Relaxed structures from a DFT study of an O vacancy near the interface of amorphous Al2O3 on amorphous InGaZnO4

They can include metastable forms and reference structures, such as a clean host or a free molecule. Learned potentials proposed many of the starting structures, and made any amorphous part.

A reaction's end (Al52Ga20HIn20O157Zn20, charge +1), relaxed in r2SCAN:
270
Lattice="11 0 0 0 11 0 0 0 25.6374" pbc="T T T"
O 7.618 9.47 0.159
O 0.32 9.953 0.241
Ga 8.329 3.791 0.331
In 2.593 3.97 0.496
Zn 7.024 0.244 0.736
Zn 3.587 0.551 0.712
O 5.76 7.205 0.68
In 9.437 9.078 1.028
Ga 5.718 5.309 1.107
O 9.009 5.354 1.119
In 3.616 7.543 1.093
O 5.864 3.242 1.164
In 10.985 6.162 1.179
O 1.441 7.75 1.169
O 3.863 5.422 1.278
O 3.103 2.225 1.637
O 9.105 2.68 1.602
Zn 0.006 2.923 1.65
O 3.375 9.808 1.588
O 0.423 0.997 1.746
Zn 1.5 9.696 1.888
O 0.971 4.49 2.169
O 5.829 0.299 2.335
O 8.784 10.627 2.396
O 9.668 7.565 2.526
Ga 5.812 2.132 2.575
O 6.408 5.549 2.881
Zn 8.47 5.837 2.984
Ga 10.354 0.318 3.072
O 4.316 7.697 3.1
Ga 2.846 2.041 3.436
Zn 8.865 2.892 3.514
O 0.389 9.75 3.495
In 4.289 9.88 3.503
O 1.056 6.724 3.701
O 7.182 2.086 3.807
O 4.603 2.684 3.891
Zn 5.001 4.7 4.009
Ga 1.344 4.881 3.978
Ga 10.744 7.995 3.979
O 2.891 0.354 4.101
In 7.391 10.934 4.136
O 1.616 3.009 4.349
O 9.375 4.558 4.266
Zn 2.881 7.123 4.278
In 6.048 7.325 4.311
O 6.052 9.39 4.445
O 10.092 1.47 4.475
O 3.209 5.189 4.567
O 7.95 6.891 4.995
Zn 1.607 10.207 5.039
O 2.963 8.846 5.121
Ga 5.694 2.42 5.524
O 6.181 4.219 5.542
O 8.783 10.067 5.465
Zn 0.112 2.968 5.662
O 10.661 8.132 5.777
O 6.564 0.885 5.93
O 0.852 4.919 5.896
In 8.29 4.981 5.978
O 5.054 6.826 6.127
In 2.781 4.06 6.4
In 9.767 0.557 6.491
O 4.116 2.331 6.589
In 8.674 8.248 6.607
Zn 0.285 6.538 6.746
O 0.826 10.758 6.726
In 3.868 8.294 6.943
O 9.695 2.646 7.009
Zn 2.71 0.937 7.124
O 1.472 2.536 7.174
O 4.125 10.4 7.311
Zn 5.646 5.399 7.386
O 9.404 6.301 7.392
O 1.742 7.684 7.605
In 6.335 10.824 7.671
O 7.419 4.443 7.805
O 7.024 8.812 7.789
Ga 0.802 9.294 7.886
O 3.992 4.515 8.037
O 8.418 0.417 8.136
In 8.068 2.559 8.513
O 6.057 1.88 8.635
Ga 4.393 2.717 8.56
O 10.099 9.036 8.593
In 0.233 3.049 8.805
Zn 8.531 5.518 9.035
O 3.307 1.172 9.122
O 4.179 8.325 9.052
Ga 3.856 10.22 9.222
O 5.914 6.114 9.273
O 1.934 9.761 9.342
O 10.929 1.103 9.507
O 9.429 3.809 9.644
Zn 2.24 7.598 9.579
In 6.293 8.149 9.655
O 5.68 10.394 9.809
O 1.693 3.885 10.004
In 9.332 10.934 9.993
Zn 1.62 0.511 10.117
Ga 9.978 7.895 10.112
O 8.305 7.07 10.222
Ga 4.68 5.282 10.336
O 4.534 3.413 10.383
O 0.475 6.911 10.361
Zn 6.089 1.274 10.553
O 8.042 1.517 10.576
O 3.187 6.403 10.763
Ga 2.877 2.989 11.191
O 9.751 9.364 11.277
In 1.205 5.316 11.588
O 2.167 1.384 11.699
In 9.178 2.851 11.716
O 3.377 9.361 11.815
O 5.426 5.925 12.015
Zn 7.517 6.273 11.959
Ga 4.214 7.507 11.966
O 5.887 8.482 11.951
O 5.202 1.223 12.237
O 10.953 3.669 12.246
O 8.109 4.531 12.393
Zn 4.998 10.326 12.375
O 2.834 4.219 12.531
O 10.101 1.065 12.742
Ga 0.922 1.261 13.032
Ga 9.788 8.93 13.073
O 8.295 7.74 13.207
Ga 2.282 9.121 13.309
Zn 4.345 4.89 13.421
O 0.54 8.271 13.396
O 3.252 7.36 13.504
O 0.612 5.594 13.64
Ga 5.912 2.038 13.687
O 7.767 2.179 13.76
Ga 6.682 8.431 13.753
O 1.504 10.742 13.906
O 5.862 3.843 14.03
Al 0.057 3.983 14.032
Al 7.745 4.051 14.051
O 6.242 10.183 14.06
O 0.979 2.503 14.341
Al 0.657 6.979 14.626
O 9.476 9.936 14.56
In 9.301 1.072 14.767
O 9.44 3.797 14.833
O 7.471 5.562 15.05
O 3.1 9.235 15.109
O 5.741 7.599 15.22
O 4.115 5.694 15.341
Al 3.638 7.508 15.318
O 5.312 1.446 15.381
O 10.207 7.231 15.579
Al 1.92 10.432 15.64
Al 6.184 10.926 15.661
O 3.064 3.395 15.847
Al 5.82 5.674 15.814
O 1.967 6.781 15.75
Al 8.655 6.482 16.037
Al 9.821 8.968 16.006
Al 1.404 2.512 16.085
O 0.66 4.261 16.109
Al 2.442 5.047 16.08
O 7.828 0.308 16.215
O 2.236 0.981 16.32
Al 4.59 2.752 16.42
O 8.196 8.236 16.363
O 0.443 9.656 16.387
O 10.532 1.867 16.483
Al 9.835 3.58 16.656
O 5.736 4.094 16.787
O 5.534 9.749 16.796
Al 6.514 8.21 16.92
O 8.082 2.819 17.228
O 8.953 5.155 17.206
O 3.954 7.665 17.287
O 6.65 6.378 17.369
Al 7.284 4.332 17.609
O 2.713 10.148 17.73
Al 7.901 1.162 17.761
Al 4.186 9.31 17.837
O 4.283 1.921 17.941
O 2.499 5.216 17.857
O 1.538 2.567 18.074
Al 0.964 9.571 18.098
Al 2.623 1.039 18.151
Al 2.725 6.88 18.32
O 10.33 3.523 18.506
O 6.488 0.545 18.646
Al 10.883 1.79 18.637
O 1.353 7.931 18.601
O 10.191 9.098 18.632
Al 1.162 4.291 18.651
O 6.744 8.496 18.71
O 0.854 0.2 18.846
O 9.312 0.835 18.769
O 0.146 5.729 19.071
Al 7.205 6.785 19.135
Al 9.449 5.026 19.23
O 7.469 4.724 19.332
O 8.94 6.815 19.342
Al 10.668 7.446 19.323
Al 5.112 1.515 19.475
O 4.557 9.345 19.632
Al 9.477 10.332 19.673
Al 6.385 9.978 19.762
O 3.31 0.881 19.915
O 3.484 6.739 19.923
O 1.948 4.196 20.332
O 5.964 6.385 20.352
O 0.459 1.915 20.474
O 5.983 2.8 20.472
O 7.984 10.174 20.51
Al 0.994 0.203 20.717
Al 4.858 7.763 20.723
Al 6.169 4.625 20.78
O 5.562 0.346 20.875
O 2.057 9.735 20.865
O 9.727 4.662 20.969
Al 2.988 5.458 21.019
Al 3.764 10.462 20.952
O 0.024 7.518 21.081
O 10.43 10.435 21.113
Al 1.351 2.985 21.476
O 6.197 8.763 21.481
O 4.408 4.593 21.665
Al 0.069 5.705 21.738
Al 1.68 8.136 21.715
Al 6.594 1.641 21.818
O 3.612 8.225 21.996
O 1.824 6.279 22.062
Al 7.581 9.618 22.131
O 8.257 2.333 22.258
O 7.193 4.874 22.325
Al 8.837 4.138 22.391
O 2.728 2.442 22.513
O 1.052 0.421 22.564
O 0.494 3.989 22.619
O 3.886 10.907 22.774
Al 4.17 3.369 22.926
Al 10.587 10.359 22.881
O 6.995 0.106 23.001
O 9.049 9.116 23
O 5.623 2.379 23.141
O 9.893 6.012 23.089
Al 2.512 0.856 23.332
O 0.611 8.743 23.294
Al 10.006 7.695 23.462
O 5.074 6.503 23.642
Al 4.16 7.954 23.624
Al 6.582 5.755 23.728
Al 5.374 10.845 23.754
Al 8.708 1.752 23.891
O 10.013 0.575 24.194
O 9.329 3.576 24.177
H 7.509 7.171 24.215
O 5.393 9.134 24.242
Al 0.123 3.989 24.314
O 4.098 3.497 24.689
O 2.843 8.115 24.751
O 2.182 0.568 24.993
Al 5.714 2.605 25.043
O 6.77 4.695 25.138
Al 1.102 8.438 25.107
O 5.22 0.802 25.246
O 7.516 1.975 25.192
O 1.032 5.19 25.205
O 10.338 7.681 25.231
Al 6.562 8.23 25.202
O 0.593 2.619 25.334
Al 0.479 0.792 25.528

A reaction's end (Al52Ga20HIn20O157Zn20, charge +1), relaxed in r2SCAN:
270
Lattice="11 0 0 0 11 0 0 0 25.6374" pbc="T T T"
O 7.618 9.455 0.16
O 0.284 9.891 0.233
Ga 8.323 3.72 0.329
In 2.598 3.959 0.52
Zn 6.946 0.195 0.701
Zn 3.563 0.523 0.706
O 5.777 7.192 0.673
Ga 5.732 5.306 1.093
O 9.005 5.301 1.094
In 3.616 7.522 1.079
O 1.407 7.697 1.112
In 9.417 9.059 1.079
O 5.867 3.224 1.174
In 10.974 6.121 1.187
O 3.874 5.403 1.296
O 3.087 2.196 1.639
O 9.113 2.634 1.612
O 3.353 9.778 1.586
O 0.419 0.936 1.75
Zn 0.017 2.864 1.652
Zn 1.475 9.616 1.85
O 0.968 4.445 2.171
O 5.81 0.272 2.333
O 9.653 7.512 2.547
O 8.792 10.579 2.459
Ga 5.817 2.104 2.574
O 6.416 5.537 2.879
Zn 8.462 5.792 2.962
Ga 10.37 0.276 3.099
O 4.318 7.679 3.092
Ga 2.852 2.012 3.442
Zn 8.87 2.857 3.519
O 0.401 9.699 3.493
In 4.283 9.858 3.492
O 1.065 6.695 3.681
O 7.183 2.054 3.81
O 4.607 2.662 3.888
Zn 5.007 4.678 3.993
Ga 1.352 4.854 3.974
Ga 10.744 7.951 3.987
O 2.9 0.333 4.123
In 7.391 10.906 4.152
O 9.364 4.535 4.262
Zn 2.888 7.099 4.274
In 6.05 7.309 4.311
O 1.629 2.987 4.359
O 10.11 1.446 4.49
O 6.041 9.374 4.455
O 3.216 5.167 4.561
O 7.941 6.882 5.024
Zn 1.607 10.173 5.036
O 2.964 8.816 5.125
Ga 5.698 2.404 5.52
O 6.182 4.202 5.536
O 8.782 10.052 5.495
Zn 0.119 2.946 5.664
O 10.665 8.104 5.782
O 6.574 0.875 5.942
O 0.854 4.902 5.891
In 8.288 4.97 5.976
O 5.051 6.809 6.127
In 2.786 4.042 6.393
In 9.772 0.542 6.508
O 4.12 2.317 6.588
In 8.678 8.23 6.62
O 0.832 10.739 6.726
Zn 0.29 6.516 6.757
In 3.872 8.279 6.945
O 9.701 2.635 7.019
Zn 2.715 0.92 7.113
O 1.477 2.522 7.18
O 4.129 10.385 7.315
Zn 5.645 5.385 7.38
O 9.41 6.283 7.403
O 1.743 7.668 7.614
In 6.337 10.812 7.677
O 7.417 4.433 7.804
O 7.025 8.803 7.8
Ga 0.804 9.279 7.889
O 3.991 4.503 8.036
O 8.418 0.411 8.152
In 8.065 2.552 8.514
O 6.054 1.873 8.639
Ga 4.389 2.706 8.559
O 10.099 9.027 8.597
In 0.23 3.046 8.801
Zn 8.524 5.512 9.038
O 3.307 1.162 9.119
O 4.18 8.313 9.057
Ga 3.854 10.209 9.224
O 5.917 6.104 9.274
O 1.933 9.753 9.345
O 10.926 1.103 9.514
O 9.425 3.805 9.649
Zn 2.237 7.59 9.583
In 6.292 8.139 9.657
O 5.675 10.386 9.822
O 1.68 3.892 10.007
In 9.328 10.94 10.01
Zn 1.622 0.509 10.106
Ga 9.973 7.895 10.118
O 8.302 7.066 10.23
Ga 4.676 5.278 10.332
O 4.526 3.411 10.385
O 0.471 6.916 10.377
Zn 6.082 1.273 10.552
O 8.034 1.521 10.585
O 3.183 6.396 10.768
Ga 2.868 2.997 11.188
O 9.74 9.363 11.286
In 1.194 5.318 11.595
O 2.158 1.392 11.691
In 9.171 2.862 11.712
O 3.379 9.358 11.809
O 5.419 5.923 12.017
Zn 7.511 6.279 11.963
Ga 4.21 7.503 11.967
O 5.887 8.476 11.96
O 5.195 1.222 12.235
O 10.947 3.669 12.259
O 8.103 4.538 12.399
Zn 5.004 10.323 12.361
O 2.819 4.217 12.541
O 10.088 1.068 12.737
Ga 0.908 1.279 13.016
Ga 9.782 8.941 13.083
O 8.296 7.742 13.225
Ga 2.278 9.127 13.298
Zn 4.335 4.892 13.418
O 0.534 8.283 13.404
O 3.243 7.366 13.505
O 0.594 5.606 13.648
Ga 5.905 2.04 13.679
O 7.759 2.186 13.764
Ga 6.68 8.437 13.758
O 1.501 10.756 13.882
O 5.85 3.845 14.033
Al 0.048 3.991 14.043
Al 7.735 4.055 14.054
O 6.246 10.19 14.06
O 0.954 2.498 14.349
Al 0.65 6.993 14.632
O 9.473 9.948 14.573
In 9.299 1.085 14.766
O 9.428 3.802 14.841
O 7.46 5.572 15.047
O 3.092 9.249 15.105
O 5.729 7.607 15.223
O 4.104 5.705 15.345
Al 3.631 7.522 15.316
O 5.306 1.451 15.373
O 10.211 7.25 15.604
Al 1.91 10.454 15.609
Al 6.184 10.936 15.658
O 3.054 3.405 15.846
Al 5.809 5.685 15.811
O 1.96 6.794 15.757
Al 8.65 6.494 16.023
Al 9.813 8.989 16.026
Al 1.394 2.522 16.088
O 0.651 4.271 16.102
Al 2.432 5.057 16.081
O 7.825 0.325 16.22
O 2.227 0.99 16.319
Al 4.59 2.767 16.402
O 8.183 8.243 16.358
O 0.449 9.678 16.375
O 10.525 1.881 16.503
Al 9.825 3.595 16.662
O 5.733 4.105 16.781
O 5.531 9.763 16.796
Al 6.503 8.219 16.919
O 8.078 2.838 17.241
O 8.947 5.175 17.203
O 3.942 7.688 17.289
O 6.632 6.385 17.371
Al 7.276 4.354 17.611
Al 7.894 1.179 17.764
Al 4.186 9.331 17.844
O 2.715 10.172 17.753
O 4.288 1.936 17.922
O 2.478 5.233 17.86
Al 2.633 1.062 18.144
O 1.534 2.577 18.077
Al 0.972 9.601 18.08
Al 2.716 6.898 18.315
O 10.329 3.546 18.513
Al 10.877 1.805 18.636
O 1.328 7.949 18.589
O 10.159 9.117 18.571
O 6.487 0.559 18.652
Al 1.155 4.3 18.669
O 6.731 8.502 18.709
O 9.302 0.858 18.78
O 0.83 0.202 18.863
O 0.137 5.749 19.093
Al 7.184 6.786 19.131
Al 10.64 7.45 19.195
O 7.465 4.747 19.336
Al 9.435 5.029 19.253
O 8.928 6.832 19.332
Al 5.114 1.544 19.461
O 4.551 9.369 19.639
Al 9.48 10.35 19.661
Al 6.385 9.983 19.774
O 3.32 0.925 19.901
O 3.473 6.758 19.914
O 1.938 4.195 20.34
O 5.953 6.401 20.36
O 0.435 1.926 20.473
O 5.95 2.834 20.471
O 7.995 10.167 20.511
Al 0.974 0.211 20.732
Al 4.846 7.777 20.728
Al 6.136 4.647 20.805
O 5.564 0.374 20.874
O 2.091 9.766 20.876
Al 3.782 10.526 20.937
O 9.72 4.662 20.99
Al 2.938 5.493 21.012
O 10.895 7.612 21.037
O 10.444 10.352 21.114
H 10.183 8.143 21.436
Al 1.338 2.986 21.488
O 6.179 8.798 21.461
O 4.354 4.639 21.691
Al 6.574 1.664 21.814
Al 1.753 8.235 21.836
Al 10.99 5.695 21.855
O 1.701 6.363 21.963
O 3.624 8.169 22.037
Al 7.578 9.608 22.135
O 8.242 2.309 22.24
O 7.167 4.841 22.322
Al 8.805 4.112 22.406
O 1.016 0.478 22.547
O 2.718 2.447 22.524
O 0.507 4.02 22.644
O 3.883 10.911 22.765
Al 4.154 3.388 22.937
O 9.048 8.968 22.939
Al 10.628 10.264 22.911
O 7.008 0.104 23.012
O 5.606 2.388 23.137
O 9.73 5.96 23.111
Al 2.492 0.845 23.33
O 0.786 8.867 23.274
O 5.186 6.535 23.671
Al 4.202 7.937 23.664
Al 6.709 5.799 23.757
Al 5.369 10.839 23.758
Al 8.674 1.668 23.866
Al 9.104 7.399 23.89
O 9.981 0.488 24.178
O 9.327 3.501 24.167
Al 0.111 3.9 24.338
O 5.408 9.139 24.263
O 4.085 3.5 24.7
O 2.844 8.023 24.746
O 2.164 0.508 24.982
Al 5.716 2.627 25.041
Al 1.045 8.371 25.02
O 6.766 4.631 25.123
Al 6.624 8.155 25.141
O 5.198 0.809 25.239
O 7.506 1.941 25.186
O 1.003 5.125 25.21
O 10.249 7.645 25.239
O 0.575 2.537 25.336
Al 0.46 0.718 25.529

A reaction's end (Al52Ga20HIn20O157Zn20, charge +1), relaxed in HSE06:
270
Lattice="11 0 0 0 11 0 0 0 25.6374" pbc="T T T"
O 7.618 9.437 0.126
O 0.292 9.931 0.218
Ga 8.345 3.79 0.324
In 2.614 3.966 0.49
Zn 3.586 0.538 0.707
O 5.741 7.213 0.67
Zn 7.061 0.201 0.77
In 9.443 9.02 0.922
Ga 5.712 5.316 1.1
O 9.031 5.355 1.085
In 10.99 6.146 1.068
In 3.603 7.538 1.077
O 1.425 7.736 1.13
O 5.863 3.234 1.169
O 3.862 5.425 1.267
O 3.085 2.217 1.632
O 9.121 2.706 1.608
Zn 0.025 2.919 1.607
O 3.354 9.8 1.594
O 0.401 0.982 1.71
Zn 1.475 9.68 1.85
O 0.969 4.507 2.133
O 5.815 0.291 2.325
O 8.759 10.592 2.343
O 9.683 7.56 2.455
Ga 5.809 2.117 2.568
O 6.401 5.564 2.869
Zn 8.478 5.83 2.94
Ga 10.318 0.298 3.019
O 4.303 7.697 3.083
Ga 2.841 2.033 3.431
Zn 8.862 2.873 3.519
O 0.374 9.749 3.464
In 4.263 9.875 3.495
O 1.07 6.724 3.698
O 7.177 2.057 3.796
O 4.601 2.669 3.881
Ga 1.357 4.883 3.944
Ga 10.747 7.984 3.914
Zn 5.007 4.683 3.995
O 2.887 0.352 4.107
In 7.372 10.922 4.117
O 1.599 3.012 4.314
O 9.325 4.56 4.261
Zn 2.886 7.114 4.272
In 6.025 7.335 4.289
O 10.088 1.441 4.44
O 6.031 9.391 4.408
O 3.214 5.174 4.559
O 7.912 6.907 4.977
Zn 1.581 10.19 5.015
O 2.955 8.843 5.113
Ga 5.685 2.412 5.516
O 6.176 4.207 5.53
O 8.748 10.077 5.457
Zn 0.121 2.982 5.656
O 10.619 8.123 5.708
O 6.551 0.879 5.922
O 0.865 4.925 5.872
In 8.25 5.013 5.948
O 5.05 6.846 6.117
In 2.781 4.064 6.387
In 9.76 0.552 6.451
O 4.12 2.341 6.585
In 8.654 8.245 6.551
Zn 0.274 6.559 6.694
O 0.809 10.751 6.712
In 3.856 8.306 6.924
O 9.721 2.611 7.005
Zn 2.728 0.952 7.108
O 1.483 2.549 7.168
O 4.143 10.402 7.285
Zn 5.632 5.407 7.388
O 9.389 6.323 7.352
O 1.725 7.711 7.594
In 6.359 10.829 7.66
O 7.433 4.448 7.78
O 7.057 8.826 7.791
Ga 0.814 9.324 7.908
O 3.986 4.508 8.013
O 8.432 0.435 8.118
In 8.081 2.567 8.495
O 6.074 1.898 8.647
Ga 4.404 2.726 8.564
O 10.123 9.066 8.628
In 0.24 3.017 8.798
Zn 8.565 5.52 9.001
O 4.189 8.335 9.018
O 3.324 1.174 9.109
Ga 3.879 10.231 9.177
O 5.903 6.119 9.281
O 1.968 9.775 9.341
O 10.96 1.099 9.547
O 9.442 3.796 9.621
Zn 2.24 7.6 9.568
In 6.286 8.146 9.625
O 5.694 10.388 9.777
O 1.662 3.885 10.011
In 9.355 10.926 9.95
Zn 1.66 0.513 10.141
Ga 9.976 7.907 10.123
O 8.316 7.059 10.215
O 4.502 3.439 10.379
Ga 4.68 5.3 10.364
O 0.469 6.918 10.371
Zn 6.135 1.245 10.554
O 8.087 1.506 10.571
O 3.2 6.435 10.765
Ga 2.855 3.014 11.198
O 9.724 9.376 11.281
In 1.171 5.312 11.58
O 2.172 1.402 11.727
In 9.192 2.848 11.716
O 3.362 9.368 11.87
O 5.423 5.939 12.031
Zn 7.527 6.265 11.956
Ga 4.202 7.525 11.984
O 5.869 8.494 11.959
O 5.243 1.22 12.241
O 10.953 3.659 12.26
O 8.104 4.512 12.398
Zn 4.978 10.337 12.411
O 2.82 4.256 12.521
O 10.107 1.091 12.801
Ga 0.932 1.255 13.065
Ga 9.767 8.941 13.071
O 8.275 7.754 13.213
Zn 4.33 4.91 13.432
O 0.522 8.287 13.406
Ga 2.27 9.121 13.351
O 3.255 7.36 13.53
O 0.569 5.606 13.607
Ga 5.899 2.046 13.706
O 7.747 2.179 13.788
Ga 6.658 8.431 13.756
O 5.849 3.853 14.042
Al 0.072 3.981 14.05
O 1.496 10.738 13.955
Al 7.743 4.041 14.056
O 6.22 10.175 14.095
O 1.01 2.506 14.354
Al 0.639 6.972 14.605
O 9.467 9.951 14.561
In 9.284 1.093 14.783
O 9.439 3.78 14.833
O 7.471 5.543 15.071
O 3.073 9.219 15.148
O 5.749 7.586 15.241
Al 3.608 7.494 15.342
O 5.298 1.449 15.398
O 4.098 5.694 15.38
O 10.186 7.228 15.549
O 1.936 6.771 15.741
Al 1.898 10.415 15.693
Al 6.175 10.931 15.686
Al 5.811 5.665 15.815
O 3.06 3.408 15.902
O 0.649 4.271 16.034
Al 8.646 6.487 16.041
Al 9.815 8.957 15.97
Al 1.411 2.517 16.1
Al 2.399 5.049 16.106
O 7.817 0.341 16.227
O 2.225 0.973 16.349
O 8.206 8.24 16.387
O 0.41 9.631 16.435
O 10.543 1.894 16.517
Al 4.587 2.752 16.45
Al 9.861 3.616 16.645
O 5.74 4.09 16.8
O 5.532 9.739 16.817
Al 6.521 8.204 16.931
O 8.984 5.182 17.213
O 8.114 2.851 17.253
O 3.91 7.656 17.306
O 6.665 6.369 17.372
Al 7.297 4.361 17.596
O 2.681 10.114 17.747
Al 7.898 1.193 17.772
Al 4.171 9.301 17.84
O 2.358 5.253 17.884
O 4.278 1.907 17.963
O 1.55 2.581 18.078
Al 0.929 9.546 18.15
Al 2.61 1.032 18.168
Al 2.701 6.886 18.365
O 10.398 3.608 18.495
Al 10.892 1.812 18.598
O 6.494 0.559 18.655
O 1.291 7.885 18.682
O 6.745 8.476 18.723
O 10.194 9.108 18.748
O 0.847 0.209 18.834
O 9.317 0.879 18.771
Al 1.19 4.254 18.797
Al 7.213 6.766 19.143
O 7.46 4.736 19.323
Al 9.419 4.984 19.299
O 8.966 6.778 19.351
Al 5.115 1.514 19.493
Al 10.633 7.478 19.478
O 0.206 5.693 19.562
O 4.556 9.345 19.628
Al 9.48 10.397 19.701
Al 6.385 9.975 19.775
O 3.29 0.87 19.929
O 3.538 6.711 19.911
O 0.496 1.951 20.432
O 2.11 4.104 20.359
O 5.996 6.385 20.382
O 5.979 2.804 20.494
O 7.983 10.2 20.509
Al 1.01 0.235 20.701
Al 4.882 7.763 20.72
Al 6.177 4.624 20.815
O 5.553 0.348 20.877
O 2.044 9.736 20.851
O 9.616 4.511 20.981
Al 3.023 5.459 21.036
Al 3.762 10.452 20.954
O 10.431 10.522 21.125
O 10.883 7.622 21.264
Al 1.425 2.93 21.493
O 6.213 8.781 21.462
Al 0.046 5.605 21.578
O 4.436 4.613 21.717
Al 1.681 8.167 21.74
Al 6.602 1.638 21.833
O 1.78 6.31 21.948
O 3.616 8.223 21.982
Al 7.604 9.625 22.129
O 8.233 2.338 22.299
O 7.164 4.873 22.368
O 1.07 0.485 22.538
Al 8.813 4.171 22.464
O 2.778 2.427 22.555
O 0.541 3.976 22.563
O 3.889 10.883 22.772
Al 10.608 10.39 22.877
O 7.003 0.097 22.997
Al 4.204 3.366 22.951
O 9.883 5.934 22.996
O 9.088 9.119 22.959
O 5.623 2.34 23.162
Al 10.116 7.666 23.2
Al 2.532 0.839 23.342
O 0.69 8.827 23.269
Al 4.16 7.98 23.618
O 5.07 6.533 23.659
Al 5.385 10.857 23.748
Al 6.563 5.767 23.757
Al 8.71 1.751 23.901
O 10.022 0.579 24.186
O 9.354 3.564 24.192
H 7.505 7.168 24.205
O 5.392 9.146 24.229
Al 0.159 3.966 24.258
O 4.132 3.502 24.706
O 2.844 8.108 24.741
O 2.175 0.521 24.987
Al 5.725 2.578 25.064
O 10.388 7.644 25.072
Al 1.094 8.433 25.064
O 7.528 1.971 25.206
O 6.779 4.709 25.162
O 1.075 5.147 25.16
Al 6.543 8.214 25.174
O 5.222 0.789 25.251
O 0.613 2.6 25.294
Al 0.475 0.781 25.508
